Relaxed structures from a DFT study of the asymmetric 27.8° grain boundary (2 -8 7)/(-10 4 1) (Σ13) in fluorite CoSi2

They can include metastable forms and reference structures, such as a clean host or a free molecule. Learned potentials proposed many of the starting structures, and made any amorphous part.

A form of the boundary (131 Co and 262 Si atoms), relaxed in r2SCAN:
393
Lattice="9.9445 0 -0.0109 -4.2619 15.3666 0.0015 3.7973 5.4951 32.5061" pbc="T T T"
Co -2.131 7.683 0
Si 0.003 2.287 0.116
Co 0.006 4.592 0.219
Si -2.148 9.974 0.157
Si 0.001 6.895 0.382
Si -2.158 14.566 0.376
Co 2.138 1.496 0.456
Si 2.133 3.795 0.548
Si -0.01 11.49 0.656
Si 4.272 0.719 0.839
Co -0.024 13.785 0.758
Si 2.125 8.404 0.869
Co 2.12 10.705 1.035
Si 4.281 5.323 1.05
Si 2.114 13.012 1.144
Co 4.273 7.62 1.219
Si 6.412 2.232 1.325
Co 6.414 4.54 1.42
Si 4.255 9.916 1.371
Si 6.409 6.845 1.614
Si 4.224 14.504 1.648
Co 8.533 1.44 1.744
Si 8.541 3.744 1.815
Si 6.388 11.429 1.855
Co 6.355 13.723 1.997
Si 0.729 0.659 2.085
Si -1.424 8.34 2.1
Si 0.715 5.262 2.297
Co -1.435 10.64 2.25
Si -1.446 12.946 2.361
Si 2.854 2.143 2.546
Co 0.705 7.557 2.485
Co 2.842 4.452 2.616
Si 0.702 9.863 2.624
Si 2.845 6.762 2.774
Si 0.664 14.436 2.85
Co 4.999 1.369 2.919
Si 4.987 3.668 2.975
Si 2.822 11.362 3.121
Si 4.994 8.28 3.306
Co 2.775 13.655 3.269
Si 7.129 0.588 3.359
Si 7.161 5.22 3.481
Co 4.978 10.589 3.452
Si 4.939 12.879 3.603
Co 7.133 7.505 3.747
Si 9.247 2.088 3.825
Si 7.1 9.793 3.847
Co 9.26 4.404 3.907
Si -0.687 6.717 4.118
Si -2.911 14.346 4.086
Co 1.465 1.273 4.194
Si 1.43 3.592 4.206
Si -0.749 11.296 4.329
Si 1.415 8.227 4.532
Co -0.777 13.593 4.475
Si 3.601 5.118 4.631
Si -0.627 15.92 4.581
Co 1.396 10.536 4.744
Si 5.78 2.052 4.937
Co 3.57 7.409 4.881
Si 1.37 12.81 4.941
Co 5.735 4.37 5.016
Si 3.533 9.695 4.988
Si 5.711 6.635 5.317
Si 3.418 14.292 5.327
Co 7.85 1.223 5.537
Si 7.836 3.563 5.496
Si 5.679 11.15 5.554
Co 5.549 13.548 5.774
Si 5.744 15.907 5.805
Si 7.743 8.131 5.861
Si 0.01 5.051 5.973
Co 7.803 10.437 5.989
Si -2.201 12.735 6.056
Si 2.179 1.975 6.189
Si 2.107 6.457 6.208
Si -0.051 9.608 6.182
Co 2.181 4.241 6.269
Co 0.024 7.386 6.287
Si 4.275 3.473 6.396
Si -0.107 14.258 6.465
Co 4.546 1.223 6.705
Si 4.015 12.328 6.93
Si 4.297 7.899 6.985
Si 1.938 10.977 6.997
Co 4.208 10.171 7.114
Si 6.326 4.881 7.18
Co 2.017 13.377 7.161
Si 2.791 15.485 7.417
Si 8.759 2.024 7.497
Co 8.53 4.265 7.578
Co 6.289 7.194 7.595
Si 6.45 14.414 7.612
Si 8.389 6.571 7.66
Si 6.425 9.588 7.661
Si 0.789 3.711 8.092
Si -1.2 10.876 8.058
Co 6.614 16.685 8.128
Si 3.042 4.91 8.263
Co 0.765 9.286 8.304
Co -1.654 13.124 8.261
Si 3.173 1.437 8.376
Si 1.808 7.22 8.357
Co 4.877 3.342 8.494
Co 4.386 13.726 8.502
Si 0.363 14.1 8.731
Si 3.209 9.085 8.833
Si 1.44 16.643 8.92
Co 0.687 11.944 9.037
Si 7.13 3.348 9.139
Si 4.894 11.169 9.059
Co 3.997 6.773 9.265
Si 8.987 5.236 9.517
Co 3.7 16.468 9.472
Si -0.151 7.535 9.59
Si 6.331 13.116 9.576
Si -2.134 15.092 9.623
Co 7.141 11.038 9.705
Co 1.278 5.533 9.868
Si 6.341 6.897 9.927
Si 2.857 12.456 9.952
Si 1.505 10.244 10.139
Si 5.1 4.751 10.234
Si 3.816 2.526 10.258
Co 0.031 15.611 10.363
Si 5.822 16.649 10.487
Si 7.814 9.091 10.57
Si 4.335 14.555 10.551
Co 3.616 10.294 10.705
Si -0.718 11.274 10.779
Si 1.663 3.588 10.944
Co 7.304 4.792 10.926
Si 0.751 13.449 11.097
Si 3.059 5.871 11.22
Si 4.295 8.117 11.218
Co 0.003 9.05 11.295
Co 6.476 14.557 11.327
Si 2.21 15.757 11.299
Si 7.954 2.561 11.478
Si 5.744 10.277 11.518
Si 7.164 12.425 11.842
Co 3.763 3.824 11.93
Si 9.408 4.791 11.881
Co 2.846 13.647 11.936
Si 0.868 7.007 11.989
Co 6.465 8.118 12.016
Si -1.319 14.741 12.11
Co 10.109 2.698 12.331
Si 2.203 9.316 12.328
Si 0.133 16.95 12.409
Si 5.929 3.895 12.599
Si 3.6 11.565 12.589
Co -0.659 12.59 12.635
Si 7.223 6.088 12.836
Co 2.95 7.268 12.944
Si 5.006 13.719 12.868
Si 8.598 8.283 13.025
Si 6.503 15.977 13.097
Co 2.279 17.12 13.121
Si 0.071 10.492 13.245
Si 2.257 2.863 13.382
Co 5.755 11.6 13.402
Co 9.401 6.198 13.617
Si 1.468 12.771 13.559
Si 3.662 5.186 13.692
Si 5.1 7.344 13.756
Si 2.913 14.999 13.811
Co -1.297 16.107 13.931
Si 6.486 9.498 13.969
Si 4.4 17.229 13.997
Co 2.181 10.671 14.163
Si 10.063 4.065 14.283
Si 7.889 11.752 14.28
Co 5.82 5.247 14.441
Si -0.627 13.977 14.515
Si 1.548 6.366 14.552
Co 5.051 15.116 14.659
Si 2.953 8.598 14.811
Si 0.85 16.261 14.784
Co 8.618 9.651 14.854
Si 6.504 3.109 15.022
Si 4.337 10.791 15.026
Co 2.215 4.253 15.193
Si 7.965 5.35 15.247
Si 5.766 12.997 15.269
Co 1.487 14.142 15.409
Si 9.363 7.568 15.498
Si 7.198 15.223 15.494
Co 5.102 8.696 15.625
Si 0.793 9.824 15.782
Si -1.307 17.504 15.762
Co 8.632 3.226 15.87
Si 4.378 4.363 16.023
Si 2.215 12.037 16.022
Co 7.909 13.119 16.117
Si 3.629 14.248 16.237
Si 5.816 6.607 16.275
Co 1.536 7.736 16.394
Si 7.229 8.818 16.49
Si 5.066 16.492 16.489
Co 0.812 17.629 16.642
Si 10.751 3.351 16.749
Si 8.652 11.031 16.729
Co 4.342 12.159 16.886
Si 2.247 5.632 17.017
Si 0.081 13.287 17.014
Co 7.957 6.713 17.102
Si 3.678 7.858 17.243
Si 1.48 15.505 17.264
Co 7.229 16.603 17.318
Si 5.108 10.064 17.485
Si 2.941 17.746 17.489
Si 8.594 4.594 17.728
Co 0.826 11.205 17.658
Si 6.491 12.257 17.7
Co 4.393 5.739 17.853
Si 10.071 6.878 17.996
Si 7.897 14.489 17.959
Co 3.625 15.608 18.07
Si 1.555 9.103 18.231
Si -0.618 16.791 18.229
Co 7.264 10.184 18.349
Si 5.044 3.626 18.514
Si 2.959 11.357 18.542
Co 10.742 4.748 18.58
Si 6.531 5.856 18.701
Si 4.344 13.511 18.755
Si 5.782 15.669 18.819
Co 0.044 14.657 18.895
Si 7.976 8.084 18.953
Co 3.69 9.255 19.109
Si 7.188 17.992 19.13
Si 9.374 10.363 19.266
Co 7.165 3.735 19.39
Si 2.942 4.878 19.415
Si 0.846 12.573 19.486
Si 4.438 7.136 19.644
Co 6.494 13.587 19.567
Si 2.222 14.767 19.675
Co 10.104 8.265 19.876
Si 5.845 9.29 19.923
Si 3.515 16.96 19.913
Si 9.311 3.905 20.102
Si 7.241 11.539 20.183
Co -0.665 18.157 20.18
Si 10.763 6.114 20.401
Co 2.979 12.737 20.495
Si 8.576 13.848 20.523
Co 6.598 7.208 20.575
Si 0.037 16.064 20.63
Co 5.682 17.031 20.582
Si 2.281 8.43 20.669
Si 3.7 10.578 20.993
Si 1.49 18.294 21.033
Si 7.235 5.098 21.212
Co 2.968 6.298 21.185
Co 9.441 11.805 21.217
Si 5.149 12.738 21.294
Si 6.385 14.984 21.292
Si 8.694 7.406 21.415
Co 2.141 16.063 21.585
Si 7.782 17.267 21.567
Si 10.163 9.581 21.733
Co 5.828 10.561 21.807
Si 1.631 11.764 21.941
Si 3.622 4.207 22.024
Si 5.11 6.3 21.96
Co 9.413 5.244 22.148
Si 4.345 16.104 22.277
Si 5.629 18.329 22.253
Si 7.94 10.611 22.372
Si 6.588 8.4 22.56
Si 3.103 13.958 22.585
Co 8.167 15.323 22.643
Co 2.303 9.817 22.806
Si 11.578 5.763 22.888
Si 3.113 7.739 22.935
Si 9.596 13.32 22.921
Co 5.745 4.387 23.039
Si 0.457 15.619 22.994
Co 5.447 14.083 23.246
Si 2.315 17.507 23.372
Co 8.757 8.911 23.474
Si 4.55 9.686 23.452
Si 8.005 4.212 23.592
Si 6.235 11.77 23.678
Si 9.082 6.755 23.78
Co 5.058 7.129 24.009
Co 4.568 17.513 24.017
Si 6.272 19.418 24.136
Co 8.679 11.569 24.207
Si 7.636 13.635 24.154
Si 6.402 15.945 24.248
Co 11.099 7.731 24.25
Co 12.775 4.17 24.372
Si 8.656 17.145 24.419
Si 10.645 9.979 24.453
Si 2.995 6.441 24.9
Si 3.02 11.267 24.85
Co 3.156 13.661 24.916
Si 1.055 14.284 24.852
Co 0.914 16.59 24.933
Si 0.686 18.831 25.014
Si 6.653 5.371 25.094
Si 3.119 15.975 25.331
Co 7.427 7.478 25.35
Co 5.237 10.684 25.397
Si 7.506 9.878 25.514
Si 5.148 12.956 25.527
Si 5.429 8.527 25.582
Co 4.899 19.632 25.806
Si 9.551 6.597 26.047
Si 5.169 17.382 26.115
Co 9.421 13.469 26.224
Co 7.263 16.614 26.243
Si 9.496 11.247 26.33
Si 7.337 14.398 26.303
Si 7.265 18.88 26.322
Si 11.645 8.12 26.455
Co 1.641 10.418 26.522
Si 9.435 15.804 26.538
Si 3.7 4.948 26.706
Co 3.896 7.307 26.738
Si 1.701 12.725 26.651
Si 3.765 9.705 26.957
Si 1.609 17.292 27.015
Co 1.595 19.632 26.974
Si 6.026 6.563 27.184
Si 3.733 14.22 27.194
Si 5.911 11.16 27.523
Co 3.71 16.485 27.496
Si 8.074 8.045 27.57
Co 5.874 13.446 27.63
Si 3.665 18.803 27.574
Co 8.049 10.319 27.768
Si 10.072 4.935 27.931
Si 5.843 15.737 27.881
Co 10.221 7.262 28.037
Si 8.03 12.629 27.979
Si 10.193 9.56 28.182
Si 8.014 17.264 28.306
Co 7.979 19.583 28.317
Si 12.355 6.509 28.426
Si 10.132 14.138 28.394
Co 0.185 16.451 28.605
Si 2.344 11.062 28.664
Si 0.197 18.767 28.687
Co 2.312 13.35 28.764
Si 4.506 7.976 28.909
Si 2.283 15.635 29.03
Co 4.466 10.266 29.059
Co 6.67 7.2 29.243
Si 4.451 12.575 29.206
Si 2.315 20.267 29.153
Si 6.622 9.493 29.39
Si 4.458 17.187 29.536
Co 4.445 19.486 29.593
Si 8.781 6.419 29.662
Si 6.6 14.094 29.737
Si 8.743 10.992 29.888
Co 6.602 16.403 29.896
Co 8.739 13.298 30.027
Si 6.59 18.712 29.965
Si 10.89 7.909 30.151
Si 8.729 15.593 30.214
Co 10.879 10.215 30.261
Si 10.869 12.515 30.411
Si 8.715 20.196 30.426
Co 3.089 7.132 30.514
Si 3.057 9.426 30.656
Si 0.903 17.111 30.696
Co 0.911 19.415 30.767
Si 5.221 6.351 30.864
Si 3.036 14.01 30.897
Si 5.189 10.939 31.14
Co 3.03 16.315 31.091
Si 3.032 18.623 31.187
Co 5.171 13.235 31.293
Si 7.33 7.844 31.368
Co 7.324 10.15 31.477
Si 5.163 15.532 31.461
Si 7.319 12.452 31.643
Si 5.172 20.136 31.673
Co 9.468 7.07 31.753
Si 9.454 9.365 31.856
Si 7.311 17.06 31.964
Si 11.602 6.289 32.135
Si 9.443 13.96 32.13
Co 7.306 19.359 32.055
Co 9.438 16.263 32.292
Si 11.592 10.881 32.355
Si 9.441 18.568 32.396

A form of the boundary (124 Co and 248 Si atoms), relaxed in r2SCAN:
372
Lattice="9.9445 0 -0.0032 -4.2619 15.3666 -0.0032 -0.4609 0.6333 30.7837" pbc="T T T"
Si -1.032 3.848 0.048
Si 1.064 0.751 0.234
Co -1.053 6.142 0.194
Si -1.078 8.444 0.224
Co 1.098 3.058 0.378
Si 1.092 5.361 0.538
Si -1.087 13.042 0.451
Co -1.068 15.331 0.632
Si 1.036 9.937 0.712
Si 3.221 2.263 0.768
Co 1.031 12.243 0.814
Si 3.209 6.858 1.008
Si 1.073 14.544 0.973
Co 3.178 9.161 1.081
Si 3.158 11.46 1.198
Si 5.344 3.768 1.274
Co 5.352 6.066 1.388
Si 5.316 8.37 1.422
Si 7.478 0.684 1.467
Co 7.487 2.991 1.624
Si 5.284 12.985 1.7
Si 7.485 5.293 1.8
Si -2.51 9.877 1.908
Co 5.359 15.281 1.871
Si -0.317 2.212 1.981
Co -2.526 12.192 2.018
Si -0.352 6.781 2.275
Co -0.385 9.072 2.324
Si -2.46 14.501 2.255
Si -0.406 11.379 2.378
Si 1.811 3.721 2.454
Co 1.797 6.021 2.647
Si 3.918 0.604 2.721
Si 1.767 8.327 2.694
Co 3.91 2.898 2.879
Si 1.712 12.883 2.902
Si 3.93 5.218 2.979
Co 1.8 15.183 3.074
Si 6.067 2.112 3.184
Si 3.879 9.837 3.158
Co 3.825 12.146 3.304
Si 6.045 6.72 3.465
Co 6.015 9.008 3.51
Si 5.967 11.308 3.535
Si 3.948 14.45 3.465
Si 8.22 3.636 3.685
Si 0.399 0.588 3.947
Si -1.799 8.249 3.941
Co 8.201 5.939 3.972
Co 0.425 2.891 4.071
Si -1.818 12.837 4.08
Si 0.423 5.193 4.278
Si 0.284 9.745 4.384
Co -1.691 15.143 4.442
Si 2.533 2.065 4.522
Co 0.258 12.002 4.479
Si 2.509 6.715 4.678
Si 0.449 14.283 4.674
Co 2.47 9.04 4.791
Si 4.643 3.512 4.912
Si 2.426 11.31 4.962
Si 6.836 0.455 5.13
Co 4.636 5.859 5.118
Si 4.581 8.195 5.106
Co 6.773 2.782 5.251
Si 6.729 5.04 5.383
Si 4.465 12.839 5.357
Si 6.675 9.677 5.57
Co -3.329 11.975 5.57
Co 4.683 15.118 5.644
Si 8.93 2.057 5.651
Si -3.214 14.28 5.809
Si -0.946 6.605 5.959
Si 1.104 3.567 6.118
Co -1.113 8.909 6.082
Si -1.229 11.182 6.059
Si 1.011 8.178 6.211
Si 3.533 0.29 6.422
Si 3.208 4.913 6.48
Co 1.216 5.944 6.485
Si 0.787 12.514 6.534
Co 3.292 2.649 6.745
Si 5.499 1.705 6.803
Co 1.436 14.667 6.865
Si 2.954 9.708 7.035
Si 5.079 11.118 7.012
Si 5.324 6.636 7.132
Co 5.172 8.896 7.228
Co 2.978 12.097 7.152
Si 7.461 3.445 7.324
Si -2.699 12.712 7.542
Si 3.8 14.164 7.558
Si -0.154 0.581 7.665
Co -0.324 2.844 7.688
Si 7.295 8.616 7.793
Si 7.348 5.798 8.016
Si -0.165 9.582 8.137
Si 4.571 3.726 8.23
Co -0.895 7.346 8.211
Co 1.778 7.972 8.277
Co -0.757 11.774 8.282
Si 1.712 3.069 8.544
Si 2.644 0.868 8.638
Si 2.641 5.813 8.67
Co 6.137 2.29 8.824
Co 5.23 12.385 8.793
Si 1.158 13.01 8.77
Si 4.065 7.839 8.938
Co -3.053 14.556 8.88
Si 2.237 15.434 8.976
Co 1.59 10.792 9.114
Si 8.271 1.944 9.243
Si 5.699 9.975 9.23
Co 4.903 5.648 9.345
Si -0.547 4.229 9.452
Co 4.477 15.121 9.631
Co -1.931 9.759 9.749
Si -2.675 11.856 9.692
Si -1.084 13.744 9.655
Si 0.682 6.675 9.808
Si 4.523 1.161 10.068
Si 3.655 11.179 10.144
Si 2.225 8.945 10.225
Co 1.527 4.583 10.267
Si 7.115 5.582 10.426
Si 5.633 3.622 10.462
Co 0.911 14.359 10.541
Si -1.271 7.836 10.697
Co 4.386 9.066 10.836
Si 5.1 13.272 10.759
Si -3.488 15.48 10.829
Si 0.108 10.106 10.885
Si 2.232 2.517 11.019
Co 7.847 3.459 10.963
Si 3.605 4.741 11.21
Si 1.576 12.226 11.18
Co -2.659 13.377 11.329
Si 5.044 6.926 11.375
Si 2.997 14.523 11.434
Si 6.549 9.082 11.596
Si 8.621 1.355 11.658
Co 0.795 7.989 11.676
Co 4.3 2.559 11.875
Si 0.077 3.663 11.924
Si -1.979 11.25 11.981
Co 3.638 12.409 12.134
Si 1.516 5.895 12.223
Co 7.232 6.95 12.175
Si -0.529 13.569 12.205
Si 5.066 0.419 12.434
Co 0.814 1.541 12.478
Si 2.971 8.144 12.484
Si 6.486 2.644 12.718
Si 4.373 10.341 12.728
Co 0.118 11.431 12.751
Si 7.907 4.847 12.905
Co 3.683 6.042 13.031
Si 5.824 12.545 12.998
Co 7.222 0.548 13.242
Si -0.628 7.114 13.221
Si -2.708 14.788 13.187
Si 2.926 1.654 13.462
Si 0.82 9.354 13.487
Co 6.54 10.425 13.497
Si 4.356 3.933 13.702
Si 2.221 11.56 13.701
Co 0.081 4.996 13.771
Si 5.823 6.147 13.86
Si 3.676 13.825 13.932
Co -0.592 14.93 14.038
Si 9.356 0.681 14.148
Si 7.226 8.324 14.101
Co 2.963 9.488 14.333
Si 0.815 2.894 14.383
Si -1.287 10.585 14.419
Co 6.498 4.035 14.53
Si 2.236 5.142 14.614
Si 0.131 12.808 14.638
Co 5.813 13.947 14.792
Si 3.69 7.386 14.9
Si 1.549 15.056 14.884
Si 7.21 1.918 15.124
Co -0.626 8.488 15.064
Si 5.117 9.614 15.141
Co 2.941 3.04 15.269
Si 8.622 4.171 15.397
Si -3.41 11.82 15.386
Co 2.271 12.951 15.515
Si 0.095 6.377 15.643
Co 5.837 7.503 15.719
Si -1.998 14.073 15.66
Si 3.663 0.935 15.9
Si 1.522 8.605 15.884
Co -0.601 2.043 15.991
Si 5.081 3.182 16.146
Si 2.976 10.849 16.17
Co -1.286 11.956 16.254
Si 6.499 5.405 16.364
Si 4.397 13.097 16.401
Co 2.249 6.503 16.451
Si -4.144 15.31 16.636
Co 5.803 1.061 16.746
Si -2.014 7.666 16.682
Si 1.536 2.166 16.852
Si -0.611 9.844 16.924
Co 5.131 10.995 17.013
Si 2.991 4.431 17.083
Si 0.856 12.058 17.082
Co -1.329 5.566 17.287
Si 4.392 6.636 17.297
Si 2.286 14.337 17.322
Co -2.01 15.443 17.542
Si 7.92 1.203 17.596
Si 5.84 8.876 17.562
Si -0.612 3.445 17.786
Co 1.529 9.949 17.752
Si -2.695 11.144 17.879
Co 5.094 4.559 18.032
Si 0.839 5.649 18.056
Si -1.274 13.346 18.065
Si 2.241 7.847 18.3
Co 4.398 14.449 18.306
Si 0.146 15.572 18.35
Si 5.741 2.422 18.579
Co 1.574 3.581 18.65
Co -2.02 9.04 18.609
Si 3.696 10.096 18.561
Si 7.191 4.741 18.803
Si 5.135 12.327 18.86
Co 0.912 13.432 18.909
Co 4.417 8.001 19.107
Si -3.409 14.635 19.125
Si -1.337 6.909 19.187
Si 2.215 1.468 19.35
Si 0.168 9.064 19.408
Co 7.87 2.614 19.455
Si 3.636 3.764 19.604
Si 1.607 11.25 19.574
Co -2.636 12.532 19.821
Si 2.98 13.474 19.765
Si 5.104 5.885 19.898
Co 0.826 6.925 19.948
Si 8.7 0.51 19.955
Si 0.112 2.718 20.025
Si 6.483 8.155 20.087
Co 4.301 1.632 20.242
Si -0.421 12.369 20.322
Si -1.904 10.408 20.358
Co 3.685 11.408 20.517
Si 1.556 4.812 20.64
Si 2.987 7.045 20.559
Si 0.689 14.83 20.716
Co 7.142 6.232 21.035
Si 4.53 9.316 20.976
Si 6.296 2.246 21.129
Si 7.887 4.135 21.092
Co 0.735 0.869 21.153
Si 5.759 11.762 21.332
Co 0.309 10.343 21.439
Si -3.059 14.047 21.541
Si -0.487 6.015 21.554
Co 3.622 5.199 21.67
Si 2.975 0.557 21.808
Si 1.146 8.152 21.846
Co 8.265 1.434 21.903
Si 4.054 2.981 22.014
Co -0.018 3.606 21.991
Co -0.925 13.701 21.96
Si 2.571 10.178 22.114
Si 2.568 15.123 22.146
Si 3.5 12.921 22.24
Co 5.969 4.216 22.502
Co 3.434 8.019 22.507
Si 5.377 6.408 22.647
Co 6.106 8.644 22.572
Si 0.641 12.265 22.554
Si -2.136 10.192 22.768
Si -2.084 7.375 22.991
Co 5.536 13.146 23.096
Si 5.366 15.409 23.119
Si 1.411 1.827 23.226
Si 7.911 3.279 23.242
Si -2.249 12.546 23.46
Co 2.234 3.894 23.632
Co 0.04 7.094 23.556
Si 2.258 6.283 23.749
Si -0.112 9.355 23.651
Si 0.133 4.872 23.772
Co 3.776 1.324 23.918
Co 1.92 13.342 24.039
Si -0.287 14.285 23.981
Si 4.425 3.477 24.249
Co 3.995 10.047 24.299
Si 2.003 11.078 24.304
Si 1.679 15.701 24.361
Si 4.201 7.812 24.572
Si 6.441 4.809 24.725
Co 6.325 7.082 24.701
Si 4.108 12.424 24.666
Si 6.158 9.385 24.825
Si 8.426 1.711 24.975
Co 0.529 0.873 25.14
Si -3.718 13.934 25.133
Co 8.541 4.015 25.214
Si -1.463 6.314 25.214
Si 0.746 3.152 25.427
Si -1.517 10.951 25.401
Co -1.561 13.209 25.533
Si 0.63 7.796 25.678
Co 0.576 10.131 25.666
Si -1.624 15.536 25.654
Si 2.785 4.681 25.822
Si 0.569 12.479 25.872
Co 2.742 6.951 25.992
Si 4.763 1.708 26.109
Si 2.703 9.276 26.105
Co 6.903 0.848 26.342
Co 4.954 3.989 26.305
Si 2.679 13.926 26.262
Si 4.928 6.246 26.4
Si 4.789 10.797 26.506
Si 7.03 3.154 26.704
Co 4.787 13.099 26.712
Si 7.011 7.742 26.843
Co -2.99 10.051 26.812
Si 4.813 15.402 26.836
Si -3.008 12.354 27.098
Si -0.755 4.683 27.249
Si 1.264 1.541 27.319
Co -0.803 6.983 27.273
Si -0.833 9.27 27.318
Co 1.387 3.844 27.48
Si 1.333 6.153 27.626
Si -0.855 13.879 27.6
Co 3.412 0.808 27.71
Si 1.281 10.773 27.804
Si 3.5 3.108 27.881
Co 1.302 13.092 27.905
Si 3.444 7.663 28.09
Co 3.415 9.97 28.137
Si 1.294 15.387 28.063
Si 3.401 12.27 28.33
Si 5.618 4.612 28.405
Si 7.672 1.49 28.529
Co 5.596 6.918 28.46
Si 5.564 9.209 28.508
Co 7.738 3.799 28.765
Si 5.529 13.779 28.803
Co -0.147 0.71 28.913
Si 7.722 6.114 28.876
Si -2.273 10.698 28.983
Si -0.072 3.006 29.084
Co -2.276 12.999 29.16
Si -2.266 15.306 29.317
Si -0.104 7.621 29.362
Co -0.141 9.925 29.396
Si -0.132 12.223 29.51
Si 2.054 4.531 29.585
Co 2.034 6.83 29.703
Si 4.139 1.446 29.811
Si 2.003 9.133 29.775
Co 4.18 3.748 29.97
Si 1.99 13.728 30.016
Si 4.176 6.053 30.072
Co 6.28 0.66 30.152
Si 4.12 10.629 30.245
Si 6.299 2.949 30.333
Co 4.114 12.933 30.406
Si 6.289 7.546 30.56
Co 6.265 9.849 30.59
Si 4.148 15.239 30.55
Si 6.244 12.143 30.735
